Relaxed structures from a DFT study of Al on Si's site at the 30° Shockley partial in Si (Fd-3m)

They can include metastable forms and reference structures, such as a clean host or a free molecule. Learned potentials proposed many of the starting structures, and made any amorphous part.

The defect in the dipole's cell (AlSi575, net moment 0.5 μB), relaxed in r2SCAN:
576
Lattice="20.5541 -18.8822 0.9265 19.5229 18.8822 -0.7957 0 0 15.3992" pbc="T T T"
Si 11.99 9.033 -0.322
Si 27.567 9.826 -0.265
Si 16.499 5.888 -0.152
Si 25.385 6.67 -0.176
Si 25.362 9.02 -0.186
Si 14.23 9.816 -0.205
Si 14.251 12.186 -0.186
Si 16.551 3.531 -0.086
Si 23.23 3.53 -0.073
Si 23.174 5.883 -0.127
Si 18.725 6.667 -0.125
Si 18.705 9.025 -0.14
Si 20.929 9.806 -0.136
Si 20.936 12.164 -0.108
Si 23.156 12.949 -0.134
Si 16.495 12.957 -0.12
Si 23.192 15.306 -0.067
Si 21.021 2.741 -0.048
Si 16.551 15.319 -0.043
Si 18.794 16.105 -0.02
Si 12.379 -0.41 0.14
Si 18.916 -0.397 0.081
Si 14.552 0.39 0.067
Si 21.121 0.386 0.059
Si 25.757 -2.749 0.248
Si 12.422 -2.777 0.265
Si 28.079 -6.678 0.397
Si 10.287 -6.033 0.435
Si 10.283 -3.724 0.435
Si 30.26 -3.458 0.394
Si 30.296 -5.836 0.488
Si 8.047 -6.724 0.554
Si 5.875 -2.772 0.67
Al 32.576 -2.718 0.812
Si 5.949 -0.392 0.847
Si 3.784 0.411 0.94
Si 39.546 -0.408 1.067
Si 37.353 0.395 1.124
Si 4.062 2.765 1.163
Si 6.331 3.531 1.242
Si 32.836 -0.332 1.342
Si 6.376 5.895 1.318
Si 33.118 3.607 1.442
Si 33.135 5.946 1.486
Si 8.626 6.648 1.518
Si 28.702 6.719 1.611
Si 28.688 9.057 1.631
Si 10.874 9.851 1.573
Si 9.184 -0.623 1.716
Si 10.949 2.694 1.68
Si 30.901 2.893 1.663
Si 13.135 5.881 1.678
Si 26.507 5.895 1.737
Si 15.354 9.032 1.733
Si 24.254 9.799 1.749
Si 13.173 3.517 1.761
Si 26.553 3.542 1.787
Si 19.843 5.881 1.809
Si 15.366 6.669 1.756
Si 22.061 6.664 1.799
Si 22.038 9.017 1.785
Si 17.587 9.811 1.78
Si 24.252 12.149 1.773
Si 17.603 12.173 1.808
Si 19.833 12.954 1.826
Si 28.845 -0.382 1.942
Si 24.483 0.389 1.936
Si 17.681 2.744 1.862
Si 24.354 2.744 1.85
Si 19.899 3.526 1.866
Si 19.886 15.312 1.899
Si 22.11 16.107 1.881
Si 15.597 -0.398 2.041
Si 22.276 -0.4 1.975
Si 11.245 0.368 2.037
Si 17.803 0.391 2.003
Si 17.961 -16.115 2.102
Si 20.186 -15.319 2.08
Si 20.178 -3.534 2.111
Si 15.726 -2.753 2.127
Si 22.395 -2.753 2.115
Si 20.24 -12.96 2.153
Si 15.822 -12.154 2.208
Si 22.469 -12.178 2.168
Si 15.822 -9.805 2.231
Si 22.486 -9.818 2.197
Si 18.038 -9.023 2.193
Si 24.718 -9.04 2.243
Si 18.016 -6.67 2.179
Si 24.709 -6.678 2.221
Si 13.57 -5.904 2.242
Si 20.234 -5.889 2.168
Si 13.527 -3.55 2.192
Si 26.892 -3.523 2.224
Si 11.388 -9.063 2.349
Si 26.939 -5.889 2.294
Si 9.168 -2.882 2.327
Si 29.113 -2.717 2.276
Si 30.893 0.641 2.277
Si 29.201 -9.851 2.399
Si 11.375 -6.725 2.37
Si 31.449 -6.646 2.447
Si 6.941 -5.955 2.498
Si 6.959 -3.616 2.545
Si 33.705 -5.899 2.668
Si 7.253 0.366 2.696
Si 33.779 -3.541 2.776
Si 36.023 -2.779 2.834
Si 2.713 -0.406 2.858
Si 0.522 0.4 2.912
Si 36.286 -0.418 3.047
Si 34.132 0.421 3.155
Si 7.476 2.706 3.15
Si 34.208 2.79 3.331
Si 32.029 6.72 3.429
Si 9.746 3.433 3.536
Si 9.752 5.824 3.476
Si 11.99 9.033 3.527
Si 29.791 3.73 3.554
Si 29.786 6.036 3.552
Si 11.986 6.651 3.576
Si 27.582 9.812 3.585
Si 14.317 2.738 3.727
Si 27.657 2.768 3.715
Si 16.494 5.885 3.697
Si 23.184 5.882 3.721
Si 18.721 6.666 3.725
Si 25.396 6.674 3.67
Si 18.705 9.025 3.707
Si 25.369 9.024 3.663
Si 14.232 9.806 3.652
Si 20.929 9.807 3.713
Si 14.251 12.173 3.672
Si 20.943 12.165 3.739
Si 16.491 12.955 3.737
Si 23.165 12.951 3.714
Si 27.702 0.4 3.833
Si 21.029 2.742 3.799
Si 16.544 3.526 3.766
Si 23.238 3.528 3.773
Si 16.566 15.317 3.826
Si 23.213 15.309 3.778
Si 18.799 16.106 3.845
Si 18.959 -0.395 3.918
Si 25.528 -0.398 3.91
Si 14.438 0.387 3.948
Si 21.164 0.389 3.897
Si 21.274 -16.114 3.999
Si 23.515 -15.32 4.021
Si 19.057 -2.749 4.026
Si 12.225 -0.427 4.047
Si 16.889 -15.3 4.05
Si 23.576 -12.96 4.096
Si 16.923 -12.947 4.116
Si 19.14 -12.165 4.086
Si 19.147 -9.809 4.115
Si 21.37 -9.03 4.118
Si 21.351 -6.674 4.103
Si 16.903 -5.89 4.105
Si 23.576 -5.897 4.13
Si 16.849 -3.537 4.052
Si 23.518 -3.54 4.067
Si 12.414 -2.773 4.122
Si 25.734 -2.747 4.105
Si 25.818 -12.186 4.16
Si 12.509 -9.831 4.246
Si 25.845 -9.819 4.181
Si 14.713 -9.026 4.165
Si 14.693 -6.676 4.156
Si 28.094 -6.657 4.245
Si 28.085 -9.038 4.296
Si 10.244 -5.913 4.292
Si 30.334 -5.836 4.34
Si 10.224 -3.552 4.298
Si 30.352 -3.448 4.266
Si 8.045 -6.724 4.406
Si 5.916 -2.791 4.511
Si 6.128 -0.429 4.634
Si 32.644 -2.737 4.664
Si 3.92 0.393 4.744
Si 30.935 0.621 4.729
Si 32.987 -0.401 5.035
Si 39.492 -0.406 4.959
Si 37.298 0.4 5.027
Si 4.081 2.757 5.002
Si 6.344 3.521 5.075
Si 6.385 5.889 5.159
Si 33.133 3.627 5.268
Si 33.139 5.961 5.335
Si 30.934 2.873 5.382
Si 8.631 6.647 5.362
Si 10.875 9.844 5.426
Si 10.921 2.68 5.545
Si 13.125 5.87 5.531
Si 28.696 6.729 5.514
Si 28.686 9.064 5.508
Si 13.157 3.501 5.615
Si 26.546 3.547 5.638
Si 26.501 5.9 5.595
Si 15.362 6.655 5.609
Si 22.063 6.663 5.644
Si 15.356 9.018 5.584
Si 22.038 9.016 5.633
Si 17.588 9.803 5.63
Si 24.253 9.797 5.598
Si 24.249 12.146 5.627
Si 28.986 -0.357 5.69
Si 17.686 2.745 5.706
Si 24.347 2.746 5.709
Si 19.902 3.527 5.712
Si 19.846 5.882 5.655
Si 17.608 12.164 5.656
Si 19.839 12.95 5.673
Si 19.902 15.309 5.748
Si 22.126 16.108 5.724
Si 15.632 -0.398 5.845
Si 17.829 0.392 5.822
Si 24.447 0.392 5.831
Si 20.182 -15.315 5.938
Si 22.25 -0.4 5.854
Si 17.956 -16.112 5.962
Si 20.237 -12.957 6.006
Si 22.467 -12.171 6.021
Si 22.488 -9.811 6.047
Si 18.039 -9.022 6.045
Si 18.014 -6.669 6.034
Si 20.231 -5.889 6.022
Si 13.532 -3.553 6.04
Si 20.173 -3.534 5.966
Si 15.729 -2.753 5.968
Si 22.388 -2.754 5.971
Si 11.087 0.349 5.987
Si 15.827 -12.149 6.054
Si 15.823 -9.8 6.082
Si 24.722 -9.032 6.094
Si 24.717 -6.669 6.068
Si 13.575 -5.906 6.085
Si 26.951 -5.878 6.141
Si 26.919 -3.51 6.056
Si 29.159 -2.692 6.117
Si 29.202 -9.852 6.248
Si 11.388 -9.064 6.176
Si 11.378 -6.728 6.172
Si 31.445 -6.654 6.309
Si 9.142 -2.872 6.304
Si 6.935 -5.958 6.353
Si 6.942 -3.621 6.422
Si 33.691 -5.897 6.514
Si 33.727 -3.525 6.61
Si 7.087 0.395 6.649
Si 35.993 -2.765 6.675
Si 2.776 -0.405 6.656
Si 0.582 0.401 6.724
Si 36.151 -0.399 6.938
Si 9.138 -0.62 6.96
Si 7.446 2.725 7.02
Si 33.941 0.421 7.052
Si 34.159 2.784 7.175
Si 9.745 5.83 7.33
Si 32.029 6.723 7.28
Si 9.731 3.442 7.392
Si 29.853 3.549 7.387
Si 29.831 5.909 7.392
Si 11.983 6.649 7.427
Si 11.991 9.029 7.377
Si 27.566 9.828 7.437
Si 16.502 5.882 7.546
Si 25.384 6.671 7.524
Si 25.362 9.021 7.514
Si 14.232 9.807 7.494
Si 14.255 12.176 7.514
Si 27.852 0.418 7.631
Si 14.331 2.736 7.573
Si 27.663 2.765 7.557
Si 16.553 3.527 7.613
Si 23.229 3.531 7.626
Si 23.173 5.884 7.573
Si 18.726 6.665 7.574
Si 18.708 9.023 7.558
Si 20.931 9.804 7.563
Si 20.939 12.161 7.591
Si 23.158 12.948 7.565
Si 16.498 12.953 7.58
Si 23.199 15.305 7.633
Si 25.638 -0.395 7.729
Si 21.02 2.742 7.651
Si 16.558 15.314 7.659
Si 18.8 16.106 7.681
Si 21.289 -16.113 7.843
Si 12.378 -0.41 7.84
Si 18.915 -0.396 7.78
Si 14.551 0.389 7.766
Si 21.12 0.388 7.758
Si 16.86 -15.315 7.903
Si 23.528 -15.322 7.862
Si 23.582 -12.962 7.94
Si 19.131 -12.172 7.938
Si 16.837 -3.534 7.903
Si 23.533 -3.534 7.909
Si 19.044 -2.75 7.877
Si 25.761 -2.746 7.946
Si 16.909 -12.956 7.967
Si 25.825 -12.192 8.005
Si 19.146 -9.813 7.965
Si 25.846 -9.823 8.029
Si 14.707 -9.029 8.017
Si 21.371 -9.031 7.969
Si 14.682 -6.679 8.009
Si 21.356 -6.673 7.951
Si 16.893 -5.889 7.957
Si 23.583 -5.893 7.978
Si 12.421 -2.777 7.965
Si 12.492 -9.814 8.098
Si 28.085 -9.04 8.146
Si 28.089 -6.658 8.097
Si 10.287 -6.032 8.135
Si 10.282 -3.724 8.135
Si 30.327 -3.443 8.133
Si 30.324 -5.835 8.197
Si 8.046 -6.723 8.255
Si 5.88 -2.772 8.368
Si 32.599 -2.719 8.526
Si 5.948 -0.391 8.546
Si 3.783 0.412 8.64
Si 39.548 -0.407 8.768
Si 37.356 0.398 8.826
Si 4.063 2.765 8.863
Si 6.331 3.531 8.942
Si 32.822 -0.38 8.993
Si 6.377 5.895 9.018
Si 33.116 3.607 9.142
Si 33.133 5.947 9.185
Si 8.626 6.648 9.217
Si 28.701 6.719 9.313
Si 28.687 9.058 9.333
Si 10.875 9.84 9.275
Si 9.183 -0.623 9.416
Si 10.948 2.694 9.379
Si 30.908 2.87 9.358
Si 13.135 5.878 9.378
Si 26.506 5.897 9.437
Si 15.359 9.02 9.428
Si 24.254 9.799 9.449
Si 13.173 3.515 9.461
Si 26.551 3.543 9.487
Si 19.843 5.881 9.509
Si 15.369 6.66 9.453
Si 22.061 6.663 9.499
Si 22.038 9.017 9.486
Si 17.589 9.807 9.478
Si 24.252 12.149 9.473
Si 17.606 12.168 9.508
Si 19.836 12.951 9.523
Si 28.831 -0.381 9.641
Si 24.479 0.391 9.635
Si 17.681 2.743 9.562
Si 24.352 2.745 9.55
Si 19.899 3.526 9.566
Si 19.896 15.31 9.594
Si 22.117 16.107 9.577
Si 15.597 -0.398 9.741
Si 22.274 -0.399 9.674
Si 11.244 0.368 9.736
Si 17.803 0.391 9.703
Si 17.963 -16.115 9.801
Si 20.187 -15.318 9.78
Si 20.174 -3.535 9.808
Si 15.724 -2.752 9.828
Si 22.39 -2.753 9.81
Si 20.24 -12.96 9.852
Si 15.821 -12.156 9.907
Si 22.469 -12.177 9.867
Si 15.821 -9.807 9.931
Si 22.487 -9.818 9.896
Si 18.037 -9.025 9.892
Si 24.72 -9.04 9.942
Si 18.015 -6.671 9.878
Si 24.709 -6.678 9.919
Si 13.57 -5.903 9.943
Si 20.233 -5.89 9.867
Si 13.526 -3.55 9.892
Si 26.902 -3.527 9.912
Si 26.941 -5.891 9.996
Si 9.169 -2.882 10.027
Si 29.128 -2.708 9.995
Si 30.891 0.61 9.971
Si 29.201 -9.852 10.099
Si 11.386 -9.061 10.051
Si 11.374 -6.723 10.071
Si 31.449 -6.659 10.157
Si 6.94 -5.954 10.199
Si 6.96 -3.616 10.246
Si 33.699 -5.909 10.356
Si 33.739 -3.54 10.427
Si 7.252 0.366 10.396
Si 36.011 -2.777 10.517
Si 2.713 -0.406 10.557
Si 0.521 0.4 10.613
Si 36.286 -0.421 10.744
Si 7.475 2.706 10.85
Si 34.119 0.376 10.851
Si 34.198 2.759 11.018
Si 32.027 6.718 11.128
Si 9.746 3.432 11.236
Si 9.752 5.823 11.176
Si 29.789 6.022 11.248
Si 11.991 9.027 11.229
Si 29.795 3.712 11.25
Si 11.987 6.647 11.276
Si 14.234 9.798 11.337
Si 27.581 9.813 11.285
Si 14.317 2.737 11.428
Si 27.654 2.767 11.413
Si 16.494 5.883 11.398
Si 23.183 5.882 11.421
Si 18.721 6.665 11.425
Si 25.395 6.674 11.371
Si 18.705 9.023 11.408
Si 25.368 9.024 11.363
Si 20.929 9.807 11.413
Si 14.255 12.16 11.361
Si 20.942 12.165 11.44
Si 16.493 12.952 11.433
Si 23.165 12.951 11.413
Si 27.696 0.4 11.538
Si 21.029 2.742 11.5
Si 16.544 3.525 11.466
Si 23.237 3.528 11.474
Si 16.567 15.314 11.511
Si 23.213 15.309 11.478
Si 18.799 16.104 11.528
Si 18.958 -0.395 11.618
Si 25.523 -0.4 11.608
Si 14.438 0.387 11.648
Si 21.163 0.389 11.597
Si 21.274 -16.114 11.698
Si 16.88 -15.316 11.749
Si 23.515 -15.32 11.721
Si 19.057 -2.75 11.725
Si 12.225 -0.427 11.746
Si 16.916 -12.959 11.815
Si 23.575 -12.961 11.796
Si 19.135 -12.172 11.786
Si 19.144 -9.815 11.814
Si 21.368 -9.034 11.817
Si 21.349 -6.677 11.801
Si 16.903 -5.891 11.805
Si 23.574 -5.9 11.828
Si 16.849 -3.537 11.751
Si 23.512 -3.543 11.755
Si 12.414 -2.773 11.823
Si 25.726 -2.75 11.79
Si 25.818 -12.187 11.86
Si 12.508 -9.832 11.946
Si 25.844 -9.82 11.881
Si 14.713 -9.028 11.865
Si 14.693 -6.678 11.855
Si 28.091 -6.661 11.947
Si 28.084 -9.041 11.997
Si 10.243 -5.912 11.992
Si 30.33 -5.843 12.045
Si 10.224 -3.551 11.999
Si 30.342 -3.454 11.984
Si 8.044 -6.723 12.106
Si 5.916 -2.79 12.212
Si 32.638 -2.749 12.348
Si 6.128 -0.429 12.334
Si 3.92 0.392 12.444
Si 30.935 0.597 12.429
Si 39.488 -0.409 12.657
Si 37.292 0.393 12.731
Si 4.081 2.756 12.702
Si 32.987 -0.419 12.753
Si 6.344 3.52 12.775
Si 6.384 5.888 12.859
Si 33.132 3.61 12.961
Si 33.138 5.949 13.029
Si 30.933 2.853 13.082
Si 8.63 6.645 13.062
Si 10.873 9.845 13.124
Si 10.921 2.68 13.245
Si 13.125 5.869 13.232
Si 28.698 6.723 13.208
Si 28.687 9.06 13.205
Si 13.158 3.501 13.316
Si 26.545 3.545 13.339
Si 26.501 5.898 13.294
Si 15.36 6.66 13.308
Si 22.062 6.663 13.345
Si 15.353 9.024 13.282
Si 22.036 9.016 13.334
Si 17.587 9.805 13.329
Si 24.252 9.797 13.298
Si 24.248 12.146 13.327
Si 28.977 -0.371 13.389
Si 17.685 2.745 13.408
Si 24.347 2.744 13.409
Si 19.902 3.527 13.413
Si 19.845 5.882 13.356
Si 17.607 12.166 13.356
Si 19.837 12.951 13.372
Si 19.893 15.31 13.442
Si 22.12 16.107 13.422
Si 15.633 -0.399 13.546
Si 17.83 0.392 13.523
Si 24.448 0.39 13.532
Si 20.179 -15.319 13.636
Si 22.25 -0.401 13.554
Si 17.953 -16.119 13.66
Si 20.234 -12.96 13.705
Si 22.464 -12.175 13.72
Si 22.485 -9.815 13.746
Si 18.038 -9.025 13.744
Si 18.014 -6.671 13.732
Si 20.232 -5.891 13.721
Si 13.534 -3.554 13.74
Si 20.175 -3.536 13.663
Si 26.887 -3.519 13.74
Si 15.731 -2.753 13.668
Si 22.391 -2.755 13.668
Si 11.088 0.349 13.687
Si 15.825 -12.155 13.753
Si 15.823 -9.806 13.781
Si 24.718 -9.037 13.793
Si 24.711 -6.674 13.767
Si 13.575 -5.907 13.784
Si 26.943 -5.886 13.842
Si 29.108 -2.71 13.814
Si 29.201 -9.855 13.949
Si 11.388 -9.066 13.875
Si 11.378 -6.729 13.872
Si 31.445 -6.656 14.013
Si 9.142 -2.872 14.004
Si 6.934 -5.957 14.053
Si 6.941 -3.62 14.124
Si 33.7 -5.912 14.191
Si 33.756 -3.562 14.259
Si 7.088 0.395 14.349
Si 35.997 -2.777 14.353
Si 2.774 -0.405 14.355
Si 0.58 0.398 14.422
Si 36.142 -0.409 14.639
Si 9.138 -0.62 14.66
Si 7.446 2.725 14.72
Si 33.935 0.422 14.776
Si 34.164 2.784 14.871
Si 9.745 5.83 15.03
Si 32.031 6.716 14.977
Si 9.731 3.442 15.092
Si 29.852 3.548 15.084
Si 29.831 5.907 15.088
Si 11.983 6.652 15.127
Si 27.858 0.415 15.335
Si 14.331 2.737 15.274
Si 27.663 2.761 15.256
Si 25.642 -0.397 15.429
Si 21.286 -16.116 15.541
Si 16.861 -15.313 15.602
Si 23.525 -15.325 15.561
Si 23.578 -12.967 15.639
Si 19.132 -12.171 15.638
Si 16.841 -3.535 15.603
Si 23.531 -3.534 15.61
Si 19.049 -2.751 15.577
Si 16.911 -12.955 15.667
Si 25.819 -12.199 15.704
Si 19.147 -9.813 15.665
Si 25.839 -9.832 15.728
Si 14.707 -9.032 15.715
Si 21.37 -9.031 15.668
Si 14.682 -6.681 15.708
Si 21.356 -6.673 15.651
Si 16.893 -5.89 15.656
Si 23.582 -5.893 15.678
Si 12.494 -9.819 15.796
Si 28.073 -9.053 15.845
